Relaxed surfaces of Ni3SnGe (Pmma)

Miller indices refer to the conventional cell with roughly a = 5.1 Å, b = 3.8 Å, c = 7.1 Å. A slab's termination, or an adsorbate's site, needn't be the most stable one. Unless it was free, the lattice is the bulk crystal's, which may come from another functional.

A (001) slab (4 Ge, 12 Ni and 4 Sn atoms), relaxed in RPBE with the first 10 atoms held:
20
Lattice="3.8333 0 0 0 5.265 0 0 0 27.3494" pbc="T T F"
Sn 0 1.316 5.798
Ni 0 3.949 6.045
Ni 1.917 0.006 7.186
Ni 1.917 2.627 7.186
Ni 0 1.316 8.544
Sn 0 3.949 8.564
Ge 1.917 1.316 9.96
Ni 0 0 10.841
Ni 0 2.632 10.841
Ge 1.917 3.949 11.722
Sn 0 1.316 13.133
Ni 0 3.949 13.128
Ni 1.917 0 14.457
Ni 1.917 2.633 14.457
Ni 0 1.316 15.788
Sn 0 3.949 15.762
Ge 1.917 1.316 17.264
Ni 0 2.661 18.046
Ni 0 5.237 18.046
Ge 1.917 3.949 18.647

A (001) slab with H added as an adsorbate (8 Ge, 1 H, 24 Ni and 8 Sn atoms), relaxed in RPBE with the first 20 atoms held:
41
Lattice="3.8333 5.265 0 -3.8333 5.265 0 0 0 27.3494" pbc="T T F"
Ge -1.917 3.949 6.199
Ge 1.917 3.949 6.199
Ni 0 2.661 6.803
Ni 0 5.237 6.803
Ni 0 7.926 6.803
Ni 0 10.502 6.803
Ge -1.917 6.581 7.583
Ge 1.917 6.581 7.583
Ni 0 1.316 9.059
Sn 0 3.949 9.086
Ni 0 6.581 9.059
Sn 0 9.214 9.086
Ni -1.917 2.632 10.39
Ni 1.917 2.632 10.39
Ni -1.917 5.265 10.39
Ni 1.917 5.265 10.39
Sn 0 1.316 11.712
Ni 0 3.949 11.722
Sn 0 6.581 11.712
Ni 0 9.214 11.722
Ge -1.917 3.949 13.146
Ge 1.917 3.949 13.129
Ni 0.011 2.626 14.004
Ni 0.011 5.272 14.004
Ni 3.822 5.272 14.004
Ni -0.011 7.891 14.004
Ge -1.917 6.557 14.925
Ge 1.917 6.606 14.925
Ni 0 1.316 16.329
Sn 0.05 3.949 16.274
Ni 0 6.581 16.329
Sn -0.05 9.214 16.274
Ni -1.917 5.287 17.645
Ni 1.917 7.875 17.645
Ni 1.917 2.638 17.714
Ni 1.917 5.259 17.714
H -1.917 3.949 18.796
Ni -0.054 3.949 18.807
Ni 0.054 9.214 18.807
Sn 0 1.316 19.067
Sn 0 6.581 19.067

A (001) slab with H added as an adsorbate (8 Ge, 1 H, 24 Ni and 8 Sn atoms), relaxed in RPBE with the first 20 atoms held:
41
Lattice="3.8333 5.265 0 -3.8333 5.265 0 0 0 27.3494" pbc="T T F"
Sn 0 1.316 5.798
Sn 0 6.581 5.798
Ni 0 3.949 6.045
Ni 0 9.214 6.045
Ni -1.917 5.271 7.186
Ni 1.917 5.271 7.186
Ni -1.917 7.892 7.186
Ni 1.917 7.892 7.186
Ni 0 1.316 8.544
Ni 0 6.581 8.544
Sn 0 3.949 8.564
Sn 0 9.214 8.564
Ge -1.917 6.581 9.96
Ge 1.917 6.581 9.96
Ni 0 0 10.841
Ni 0 2.632 10.841
Ni 0 5.265 10.841
Ni 0 7.897 10.841
Ge -1.917 3.949 11.722
Ge 1.917 3.949 11.722
Sn 0 1.316 13.144
Ni 0 3.948 13.131
Sn 0 6.581 13.122
Ni 0 9.215 13.131
Ni -1.918 2.636 14.457
Ni 1.918 2.636 14.457
Ni -1.915 5.261 14.457
Ni 1.915 5.261 14.457
Ni 0 6.581 15.743
Ni 0 1.316 15.809
Sn 0 3.923 15.783
Sn 0 9.239 15.783
Ge -1.891 6.581 17.193
Ge 1.891 6.581 17.193
Ni 0 5.209 18.011
Ni 0 7.953 18.011
Ni 0 0.037 18.214
Ni 0 2.596 18.214
Ge -1.917 3.949 18.675
Ge 1.917 3.949 18.675
H 0 1.316 19.262

A (001) slab with Cl added as an adsorbate (1 Cl, 8 Ge, 24 Ni and 8 Sn atoms), relaxed in RPBE with the first 20 atoms held:
41
Lattice="3.8333 5.265 0 -3.8333 5.265 0 0 0 27.3494" pbc="T T F"
Ge -1.917 3.949 6.199
Ge 1.917 3.949 6.199
Ni 0 2.661 6.803
Ni 0 5.237 6.803
Ni 0 7.926 6.803
Ni 0 10.502 6.803
Ge -1.917 6.581 7.583
Ge 1.917 6.581 7.583
Ni 0 1.316 9.059
Sn 0 3.949 9.086
Ni 0 6.581 9.059
Sn 0 9.214 9.086
Ni -1.917 2.632 10.39
Ni 1.917 2.632 10.39
Ni -1.917 5.265 10.39
Ni 1.917 5.265 10.39
Sn 0 1.316 11.712
Ni 0 3.949 11.722
Sn 0 6.581 11.712
Ni 0 9.214 11.722
Ge -1.917 3.949 13.15
Ge 1.917 3.949 13.13
Ni 0.025 2.636 14.006
Ni 0.025 5.262 14.006
Ni 3.809 5.262 14.006
Ni -0.025 7.901 14.006
Ge -1.917 6.525 14.892
Ge 1.917 6.638 14.892
Ni 0 1.316 16.284
Sn 0.068 3.949 16.328
Ni 0 6.581 16.284
Sn -0.068 9.214 16.328
Ni -1.917 5.32 17.467
Ni 1.917 7.842 17.467
Ni 1.917 2.668 17.778
Ni 1.917 5.23 17.778
Sn 0 1.316 18.978
Ni -0.249 3.949 18.967
Sn 0 6.581 18.978
Ni 0.249 9.214 18.967
Cl -1.917 3.949 20.535

A (001) slab with Cl added as an adsorbate (1 Cl, 8 Ge, 24 Ni and 8 Sn atoms), relaxed in RPBE with the first 20 atoms held:
41
Lattice="3.8333 5.265 0 -3.8333 5.265 0 0 0 27.3494" pbc="T T F"
Sn 0 1.316 5.798
Sn 0 6.581 5.798
Ni 0 3.949 6.045
Ni 0 9.214 6.045
Ni -1.917 5.271 7.186
Ni 1.917 5.271 7.186
Ni -1.917 7.892 7.186
Ni 1.917 7.892 7.186
Ni 0 1.316 8.544
Ni 0 6.581 8.544
Sn 0 3.949 8.564
Sn 0 9.214 8.564
Ge -1.917 6.581 9.96
Ge 1.917 6.581 9.96
Ni 0 0 10.841
Ni 0 2.632 10.841
Ni 0 5.265 10.841
Ni 0 7.897 10.841
Ge -1.917 3.949 11.722
Ge 1.917 3.949 11.722
Sn 0 1.316 13.148
Ni 0 3.944 13.129
Sn 0 6.581 13.12
Ni 0 9.219 13.129
Ni -1.914 2.635 14.47
Ni 1.914 2.635 14.47
Ni -1.919 5.262 14.47
Ni 1.919 5.262 14.47
Ni 0 6.581 15.724
Ni 0 1.316 15.824
Sn 0 3.927 15.783
Sn 0 9.236 15.783
Ge -1.89 6.581 17.152
Ge 1.89 6.581 17.152
Ni 0 5.236 18.005
Ni 0 7.926 18.005
Ni 0 0.004 18.199
Ni 0 2.628 18.199
Ge -1.917 3.949 18.587
Ge 1.917 3.949 18.587
Cl 0 1.316 20.157

A (001) slab with Cl added as an adsorbate (1 Cl, 8 Ge, 24 Ni and 8 Sn atoms), relaxed in RPBE with the first 20 atoms held:
41
Lattice="3.8333 5.265 0 -3.8333 5.265 0 0 0 27.3494" pbc="T T F"
Ge -1.917 3.949 6.199
Ge 1.917 3.949 6.199
Ni 0 2.661 6.803
Ni 0 5.237 6.803
Ni 0 7.926 6.803
Ni 0 10.502 6.803
Ge -1.917 6.581 7.583
Ge 1.917 6.581 7.583
Ni 0 1.316 9.059
Sn 0 3.949 9.086
Ni 0 6.581 9.059
Sn 0 9.214 9.086
Ni -1.917 2.632 10.39
Ni 1.917 2.632 10.39
Ni -1.917 5.265 10.39
Ni 1.917 5.265 10.39
Sn 0 1.316 11.712
Ni 0 3.949 11.722
Sn 0 6.581 11.712
Ni 0 9.214 11.722
Ge -1.914 3.949 13.138
Ge 1.914 3.949 13.138
Ni 0 0.001 13.99
Ni 0 2.64 14.019
Ni 0 5.257 14.019
Ni 0 7.896 13.99
Ge -1.917 6.581 14.921
Ge 1.917 6.581 14.921
Ni 0 1.312 16.299
Ni 0 6.586 16.299
Sn 0 9.214 16.274
Sn 0 3.949 16.351
Ni -1.907 5.279 17.643
Ni 1.907 5.279 17.643
Ni -1.926 7.883 17.643
Ni 1.926 7.883 17.643
Ni 0 9.214 18.796
Sn 0 1.283 19.031
Ni 0 3.949 18.987
Sn 0 6.615 19.031
Cl 0 3.949 21.174

A (013) slab (10 Ge, 30 Ni and 10 Sn atoms), relaxed in RPBE:
50
Lattice="5.265 0 0 0 13.5876 0 0 0 22.9971" pbc="T T F"
Sn 1.316 0.806 7.15
Sn 3.949 5.225 7.234
Ni 3.949 0.735 7.324
Ge 3.949 11.951 7.336
Ni 1.316 5.358 7.468
Ge 1.316 7.755 7.617
Ni 2.657 9.741 7.563
Ni 5.241 9.741 7.563
Ni 0.032 3.057 7.677
Ni 2.601 3.057 7.677
Ge 3.949 8.533 9.17
Ni 0.001 13.22 9.314
Ni 2.632 13.22 9.314
Ni 0.01 6.472 9.387
Ni 2.623 6.472 9.387
Sn 1.316 10.954 9.369
Ni 3.949 10.915 9.478
Sn 3.949 1.944 9.627
Ge 1.316 4.273 9.574
Ni 1.316 1.843 9.716
Ge 3.949 5.28 11.03
Sn 1.316 7.636 11.4
Ni 3.949 7.66 11.402
Ni 0 3.244 11.499
Ni 2.632 3.244 11.499
Ni 0 10.038 11.499
Ni 2.632 10.038 11.499
Ni 1.316 12.416 11.595
Sn 3.949 12.441 11.597
Ge 1.316 1.209 11.967
Ni 3.949 4.645 13.281
Ge 3.949 2.216 13.423
Sn 1.316 4.544 13.37
Ni 1.316 9.161 13.519
Ni 2.642 0.017 13.61
Ni 5.255 0.017 13.61
Sn 3.949 9.122 13.628
Ni 2.633 6.856 13.683
Ni 5.264 6.856 13.683
Ge 1.316 11.544 13.827
Ni 2.664 3.432 15.32
Ni 5.233 3.432 15.32
Ni 0.024 10.335 15.434
Ni 2.608 10.335 15.434
Ge 3.949 12.322 15.38
Ni 3.949 1.131 15.529
Ni 1.316 5.753 15.673
Ge 1.316 8.125 15.661
Sn 1.316 1.264 15.763
Sn 3.949 5.683 15.847

A (013) slab with H added as an adsorbate (20 Ge, 1 H, 60 Ni and 20 Sn atoms), relaxed in RPBE with the first 54 atoms held:
101
Lattice="10.53 0 0 0 13.5876 0 0 0 22.9971" pbc="T T F"
Sn 1.316 0.806 5.9
Sn 6.581 0.806 5.9
Sn 3.949 5.225 5.984
Sn 9.214 5.225 5.984
Ni 3.949 0.735 6.074
Ni 9.214 0.735 6.074
Ge 3.949 11.951 6.086
Ge 9.214 11.951 6.086
Ni 1.316 5.358 6.218
Ni 6.581 5.358 6.218
Ni 2.657 9.741 6.313
Ni 5.241 9.741 6.313
Ni 7.922 9.741 6.313
Ni 10.506 9.741 6.313
Ni 0.032 3.057 6.427
Ni 2.601 3.057 6.427
Ni 5.297 3.057 6.427
Ni 7.866 3.057 6.427
Ge 1.316 7.755 6.367
Ge 6.581 7.755 6.367
Ge 3.949 8.533 7.92
Ge 9.214 8.533 7.92
Ni 0.01 6.472 8.137
Ni 2.623 6.472 8.137
Ni 5.274 6.472 8.137
Ni 7.888 6.472 8.137
Sn 1.316 10.954 8.119
Sn 6.581 10.954 8.119
Ni 0.001 13.22 8.064
Ni 2.632 13.22 8.064
Ni 5.266 13.22 8.064
Ni 7.897 13.22 8.064
Ni 3.949 10.915 8.228
Ni 9.214 10.915 8.228
Ge 1.316 4.273 8.324
Ge 6.581 4.273 8.324
Sn 3.949 1.944 8.377
Sn 9.214 1.944 8.377
Ni 1.316 1.843 8.466
Ni 6.581 1.843 8.466
Ge 3.949 5.28 9.78
Ge 9.214 5.28 9.78
Ni 0 3.244 10.249
Ni 2.632 3.244 10.249
Ni 5.265 3.244 10.249
Ni 7.897 3.244 10.249
Sn 1.316 7.636 10.15
Sn 6.581 7.636 10.15
Ni 3.949 7.66 10.152
Ni 9.214 7.66 10.152
Ni 0 10.038 10.249
Ni 2.632 10.038 10.249
Ni 5.265 10.038 10.249
Ni 7.897 10.038 10.249
Ni 1.316 12.421 10.334
Sn 3.952 12.438 10.343
Ni 6.581 12.42 10.348
Sn 9.211 12.438 10.343
Ge 1.316 1.211 10.716
Ge 6.581 1.211 10.718
Ni 3.934 4.639 12.038
Ni 9.228 4.639 12.038
Sn 6.581 4.544 12.12
Sn 1.316 4.566 12.094
Ge 3.943 2.216 12.17
Ge 9.219 2.216 12.17
Ni 2.644 0.01 12.346
Ni 10.519 0.01 12.346
Ni 1.316 9.156 12.269
Ni 6.581 9.167 12.269
Ni 5.252 0.022 12.364
Ni 7.91 0.022 12.364
Ni 0.002 6.859 12.443
Ni 2.631 6.859 12.443
Ni 5.269 6.86 12.414
Ni 7.894 6.86 12.414
Sn 3.948 9.124 12.379
Sn 9.214 9.124 12.379
Ge 1.316 11.537 12.56
Ge 6.581 11.553 12.58
Ni 5.22 3.444 14.071
Ni 7.942 3.444 14.071
Ni 2.643 3.464 14.145
Ni 10.519 3.464 14.145
Ge 3.943 12.329 14.124
Ge 9.22 12.329 14.124
Ni 0.026 10.341 14.179
Ni 2.606 10.341 14.179
Ni 5.287 10.345 14.181
Ni 7.875 10.345 14.181
Ni 3.933 1.148 14.273
Ni 9.23 1.148 14.273
Ni 6.581 5.772 14.42
Ge 1.316 8.131 14.423
Ge 6.581 8.144 14.414
Sn 1.316 1.211 14.488
Sn 6.581 1.28 14.495
Ni 1.316 5.745 14.451
Sn 3.972 5.729 14.566
Sn 9.191 5.729 14.566
H 1.316 4.12 15.026

A (013) slab with H added as an adsorbate (20 Ge, 1 H, 60 Ni and 20 Sn atoms), relaxed in RPBE with the first 54 atoms held:
101
Lattice="10.53 0 0 0 13.5876 0 0 0 22.9971" pbc="T T F"
Sn 1.316 0.806 5.9
Sn 6.581 0.806 5.9
Sn 3.949 5.225 5.984
Sn 9.214 5.225 5.984
Ni 3.949 0.735 6.074
Ni 9.214 0.735 6.074
Ge 3.949 11.951 6.086
Ge 9.214 11.951 6.086
Ni 1.316 5.358 6.218
Ni 6.581 5.358 6.218
Ni 2.657 9.741 6.313
Ni 5.241 9.741 6.313
Ni 7.922 9.741 6.313
Ni 10.506 9.741 6.313
Ni 0.032 3.057 6.427
Ni 2.601 3.057 6.427
Ni 5.297 3.057 6.427
Ni 7.866 3.057 6.427
Ge 1.316 7.755 6.367
Ge 6.581 7.755 6.367
Ge 3.949 8.533 7.92
Ge 9.214 8.533 7.92
Ni 0.01 6.472 8.137
Ni 2.623 6.472 8.137
Ni 5.274 6.472 8.137
Ni 7.888 6.472 8.137
Sn 1.316 10.954 8.119
Sn 6.581 10.954 8.119
Ni 0.001 13.22 8.064
Ni 2.632 13.22 8.064
Ni 5.266 13.22 8.064
Ni 7.897 13.22 8.064
Ni 3.949 10.915 8.228
Ni 9.214 10.915 8.228
Ge 1.316 4.273 8.324
Ge 6.581 4.273 8.324
Sn 3.949 1.944 8.377
Sn 9.214 1.944 8.377
Ni 1.316 1.843 8.466
Ni 6.581 1.843 8.466
Ge 3.949 5.28 9.78
Ge 9.214 5.28 9.78
Ni 0 3.244 10.249
Ni 2.632 3.244 10.249
Ni 5.265 3.244 10.249
Ni 7.897 3.244 10.249
Sn 1.316 7.636 10.15
Sn 6.581 7.636 10.15
Ni 3.949 7.66 10.152
Ni 9.214 7.66 10.152
Ni 0 10.038 10.249
Ni 2.632 10.038 10.249
Ni 5.265 10.038 10.249
Ni 7.897 10.038 10.249
Ni 1.32 12.418 10.343
Sn 3.949 12.439 10.348
Ni 6.577 12.418 10.343
Sn 9.214 12.437 10.337
Ge 1.319 1.208 10.713
Ge 6.579 1.208 10.713
Ni 3.949 4.624 12.04
Ni 9.214 4.644 12.032
Ge 3.949 2.189 12.122
Sn 1.325 4.528 12.141
Sn 6.572 4.528 12.141
Ge 9.214 2.217 12.165
Ni 7.913 0.01 12.341
Ni 10.515 0.01 12.341
Ni 1.318 9.16 12.267
Ni 6.579 9.16 12.267
Ni 2.648 0.022 12.37
Ni 5.25 0.022 12.37
Ni 0.002 6.852 12.428
Ni 2.633 6.854 12.417
Ni 5.265 6.854 12.417
Ni 7.895 6.852 12.428
Sn 3.949 9.124 12.38
Sn 9.214 9.118 12.378
Ge 1.314 11.544 12.573
Ge 6.583 11.544 12.573
Ni 7.934 3.436 14.083
Ni 10.494 3.436 14.083
Ge 3.949 12.328 14.144
Ge 9.214 12.313 14.12
Ni 2.659 3.438 14.171
Ni 5.238 3.438 14.171
Ni 0.027 10.332 14.182
Ni 2.607 10.345 14.179
Ni 5.291 10.345 14.179
Ni 7.87 10.332 14.182
Ni 9.214 1.124 14.267
Ni 3.949 1.161 14.293
Ni 1.322 5.757 14.427
Ni 6.575 5.757 14.427
Ge 1.311 8.127 14.409
Ge 6.587 8.127 14.409
Sn 1.29 1.246 14.454
Sn 6.607 1.246 14.454
Sn 3.949 5.743 14.571
Sn 9.214 5.696 14.587
H 3.949 2.688 15.035

A (013) slab with H added as an adsorbate (20 Ge, 1 H, 60 Ni and 20 Sn atoms), relaxed in RPBE with the first 54 atoms held:
101
Lattice="10.53 0 0 0 13.5876 0 0 0 22.9971" pbc="T T F"
Sn 1.316 0.806 5.9
Sn 6.581 0.806 5.9
Sn 3.949 5.225 5.984
Sn 9.214 5.225 5.984
Ni 3.949 0.735 6.074
Ni 9.214 0.735 6.074
Ge 3.949 11.951 6.086
Ge 9.214 11.951 6.086
Ni 1.316 5.358 6.218
Ni 6.581 5.358 6.218
Ni 2.657 9.741 6.313
Ni 5.241 9.741 6.313
Ni 7.922 9.741 6.313
Ni 10.506 9.741 6.313
Ni 0.032 3.057 6.427
Ni 2.601 3.057 6.427
Ni 5.297 3.057 6.427
Ni 7.866 3.057 6.427
Ge 1.316 7.755 6.367
Ge 6.581 7.755 6.367
Ge 3.949 8.533 7.92
Ge 9.214 8.533 7.92
Ni 0.01 6.472 8.137
Ni 2.623 6.472 8.137
Ni 5.274 6.472 8.137
Ni 7.888 6.472 8.137
Sn 1.316 10.954 8.119
Sn 6.581 10.954 8.119
Ni 0.001 13.22 8.064
Ni 2.632 13.22 8.064
Ni 5.266 13.22 8.064
Ni 7.897 13.22 8.064
Ni 3.949 10.915 8.228
Ni 9.214 10.915 8.228
Ge 1.316 4.273 8.324
Ge 6.581 4.273 8.324
Sn 3.949 1.944 8.377
Sn 9.214 1.944 8.377
Ni 1.316 1.843 8.466
Ni 6.581 1.843 8.466
Ge 3.949 5.28 9.78
Ge 9.214 5.28 9.78
Ni 0 3.244 10.249
Ni 2.632 3.244 10.249
Ni 5.265 3.244 10.249
Ni 7.897 3.244 10.249
Sn 1.316 7.636 10.15
Sn 6.581 7.636 10.15
Ni 3.949 7.66 10.152
Ni 9.214 7.66 10.152
Ni 0 10.038 10.249
Ni 2.632 10.038 10.249
Ni 5.265 10.038 10.249
Ni 7.897 10.038 10.249
Sn 9.214 12.446 10.341
Ni 1.313 12.374 10.398
Sn 3.949 12.425 10.366
Ni 6.584 12.374 10.398
Ge 1.343 1.192 10.696
Ge 6.555 1.192 10.696
Ni 3.949 4.652 12.032
Ni 9.214 4.657 12.029
Sn 1.318 4.552 12.116
Sn 6.58 4.552 12.116
Ge 3.949 2.212 12.176
Ge 9.214 2.232 12.178
Ni 7.909 0.065 12.333
Ni 10.518 0.065 12.333
Sn 9.214 9.129 12.345
Ni 1.305 9.197 12.277
Ni 6.593 9.197 12.277
Ni 2.636 0.007 12.38
Ni 5.261 0.007 12.38
Ni 0.003 6.87 12.43
Ni 2.632 6.872 12.428
Ni 5.265 6.872 12.428
Ni 7.894 6.87 12.43
Sn 3.949 9.142 12.378
Ge 1.26 11.572 12.686
Ge 6.638 11.572 12.686
Ge 9.214 12.34 14.037
Ni 2.665 3.442 14.068
Ni 5.233 3.442 14.068
Ni 7.929 3.445 14.065
Ni 10.498 3.445 14.065
Ge 3.949 12.316 14.14
Ni 2.602 10.325 14.204
Ni 5.296 10.325 14.204
Ni 3.949 1.139 14.284
Ni 9.214 1.14 14.285
Ni 7.947 10.237 14.288
Ni 10.481 10.237 14.288
Ni 1.316 5.765 14.418
Ni 6.582 5.765 14.418
Ge 1.322 8.13 14.418
Ge 6.575 8.13 14.418
Sn 1.314 1.277 14.514
Sn 6.584 1.277 14.514
Sn 3.949 5.693 14.591
Sn 9.214 5.698 14.586
H 9.214 9.67 15.176

A (013) slab with H added as an adsorbate (20 Ge, 1 H, 60 Ni and 20 Sn atoms), relaxed in RPBE with the first 54 atoms held:
101
Lattice="10.53 0 0 0 13.5876 0 0 0 22.9971" pbc="T T F"
Sn 1.316 0.806 5.9
Sn 6.581 0.806 5.9
Sn 3.949 5.225 5.984
Sn 9.214 5.225 5.984
Ni 3.949 0.735 6.074
Ni 9.214 0.735 6.074
Ge 3.949 11.951 6.086
Ge 9.214 11.951 6.086
Ni 1.316 5.358 6.218
Ni 6.581 5.358 6.218
Ni 2.657 9.741 6.313
Ni 5.241 9.741 6.313
Ni 7.922 9.741 6.313
Ni 10.506 9.741 6.313
Ni 0.032 3.057 6.427
Ni 2.601 3.057 6.427
Ni 5.297 3.057 6.427
Ni 7.866 3.057 6.427
Ge 1.316 7.755 6.367
Ge 6.581 7.755 6.367
Ge 3.949 8.533 7.92
Ge 9.214 8.533 7.92
Ni 0.01 6.472 8.137
Ni 2.623 6.472 8.137
Ni 5.274 6.472 8.137
Ni 7.888 6.472 8.137
Sn 1.316 10.954 8.119
Sn 6.581 10.954 8.119
Ni 0.001 13.22 8.064
Ni 2.632 13.22 8.064
Ni 5.266 13.22 8.064
Ni 7.897 13.22 8.064
Ni 3.949 10.915 8.228
Ni 9.214 10.915 8.228
Ge 1.316 4.273 8.324
Ge 6.581 4.273 8.324
Sn 3.949 1.944 8.377
Sn 9.214 1.944 8.377
Ni 1.316 1.843 8.466
Ni 6.581 1.843 8.466
Ge 3.949 5.28 9.78
Ge 9.214 5.28 9.78
Ni 0 3.244 10.249
Ni 2.632 3.244 10.249
Ni 5.265 3.244 10.249
Ni 7.897 3.244 10.249
Sn 1.316 7.636 10.15
Sn 6.581 7.636 10.15
Ni 3.949 7.66 10.152
Ni 9.214 7.66 10.152
Ni 0 10.038 10.249
Ni 2.632 10.038 10.249
Ni 5.265 10.038 10.249
Ni 7.897 10.038 10.249
Sn 3.951 12.44 10.34
Ni 6.581 12.432 10.33
Sn 9.21 12.441 10.339
Ni 1.316 12.478 10.275
Ge 1.317 1.232 10.745
Ge 6.581 1.218 10.721
Ni 3.951 4.639 12.03
Ni 9.21 4.638 12.031
Sn 1.316 4.536 12.116
Sn 6.58 4.545 12.12
Ge 3.944 2.204 12.159
Ge 9.217 2.204 12.16
Ni 1.316 9.114 12.258
Ni 6.58 9.149 12.262
Ni 5.254 0.013 12.352
Ni 7.907 0.01 12.354
Ni 2.636 6.837 12.421
Ni 10.521 6.835 12.415
Ni 5.26 6.858 12.431
Ni 7.901 6.857 12.431
Sn 3.932 9.126 12.409
Sn 9.228 9.125 12.408
Ge 1.313 11.475 12.43
Ni 2.636 13.553 12.364
Ni 10.524 13.556 12.362
Ge 6.58 11.533 12.541
Ni 2.665 3.423 14.065
Ni 5.23 3.429 14.069
Ni 7.93 3.427 14.066
Ni 10.496 3.423 14.067
Ni 0.073 10.414 14.229
Ni 2.557 10.42 14.226
Ni 5.293 10.359 14.167
Ni 7.867 10.357 14.168
Ge 3.96 12.336 14.154
Ge 9.204 12.334 14.153
Ni 3.947 1.134 14.267
Ni 9.214 1.133 14.267
Ni 1.314 5.71 14.431
Ni 6.58 5.751 14.424
Ge 1.298 8.065 14.367
Ge 6.585 8.125 14.402
Sn 1.316 1.25 14.474
Sn 6.58 1.262 14.49
Sn 3.949 5.678 14.592
Sn 9.21 5.675 14.593
H 1.314 10.967 15.147

A (013) slab with Cl added as an adsorbate (1 Cl, 20 Ge, 60 Ni and 20 Sn atoms), relaxed in RPBE with the first 54 atoms held:
101
Lattice="10.53 0 0 0 13.5876 0 0 0 22.9971" pbc="T T F"
Sn 1.316 0.806 5.9
Sn 6.581 0.806 5.9
Sn 3.949 5.225 5.984
Sn 9.214 5.225 5.984
Ni 3.949 0.735 6.074
Ni 9.214 0.735 6.074
Ge 3.949 11.951 6.086
Ge 9.214 11.951 6.086
Ni 1.316 5.358 6.218
Ni 6.581 5.358 6.218
Ni 2.657 9.741 6.313
Ni 5.241 9.741 6.313
Ni 7.922 9.741 6.313
Ni 10.506 9.741 6.313
Ni 0.032 3.057 6.427
Ni 2.601 3.057 6.427
Ni 5.297 3.057 6.427
Ni 7.866 3.057 6.427
Ge 1.316 7.755 6.367
Ge 6.581 7.755 6.367
Ge 3.949 8.533 7.92
Ge 9.214 8.533 7.92
Ni 0.01 6.472 8.137
Ni 2.623 6.472 8.137
Ni 5.274 6.472 8.137
Ni 7.888 6.472 8.137
Sn 1.316 10.954 8.119
Sn 6.581 10.954 8.119
Ni 0.001 13.22 8.064
Ni 2.632 13.22 8.064
Ni 5.266 13.22 8.064
Ni 7.897 13.22 8.064
Ni 3.949 10.915 8.228
Ni 9.214 10.915 8.228
Ge 1.316 4.273 8.324
Ge 6.581 4.273 8.324
Sn 3.949 1.944 8.377
Sn 9.214 1.944 8.377
Ni 1.316 1.843 8.466
Ni 6.581 1.843 8.466
Ge 3.949 5.28 9.78
Ge 9.214 5.28 9.78
Ni 0 3.244 10.249
Ni 2.632 3.244 10.249
Ni 5.265 3.244 10.249
Ni 7.897 3.244 10.249
Sn 1.316 7.636 10.15
Sn 6.581 7.636 10.15
Ni 3.949 7.66 10.152
Ni 9.214 7.66 10.152
Ni 0 10.038 10.249
Ni 2.632 10.038 10.249
Ni 5.265 10.038 10.249
Ni 7.897 10.038 10.249
Sn 9.214 12.444 10.342
Ni 1.314 12.359 10.413
Sn 3.949 12.425 10.366
Ni 6.584 12.359 10.413
Ge 1.351 1.186 10.687
Ge 6.547 1.186 10.687
Ni 3.949 4.648 12.031
Ni 9.214 4.663 12.031
Sn 1.315 4.555 12.109
Sn 6.582 4.555 12.109
Ge 3.949 2.208 12.176
Ge 9.214 2.239 12.178
Ni 7.909 0.077 12.32
Ni 10.519 0.077 12.32
Ni 1.294 9.213 12.282
Ni 6.603 9.213 12.282
Ni 2.635 0.004 12.384
Ni 5.262 0.004 12.384
Ni 0.005 6.882 12.437
Ni 2.641 6.86 12.404
Ni 5.256 6.86 12.404
Ni 7.893 6.882 12.437
Sn 3.949 9.143 12.365
Sn 9.214 9.151 12.37
Ge 1.257 11.575 12.714
Ge 6.641 11.575 12.714
Ge 9.214 12.357 13.997
Ni 2.661 3.434 14.059
Ni 5.236 3.434 14.059
Ni 7.929 3.452 14.066
Ni 10.498 3.452 14.066
Ni 2.627 10.312 14.216
Ni 5.271 10.312 14.216
Ge 3.949 12.32 14.157
Ni 3.949 1.136 14.286
Ni 9.214 1.151 14.283
Ni 0.006 10.254 14.333
Ni 7.891 10.254 14.333
Ni 1.319 5.747 14.418
Ni 6.578 5.747 14.418
Ge 1.47 8.1 14.383
Ge 6.428 8.1 14.383
Sn 1.311 1.278 14.518
Sn 6.587 1.278 14.518
Sn 3.949 5.666 14.606
Sn 9.214 5.714 14.587
Cl 9.214 9.693 16.107
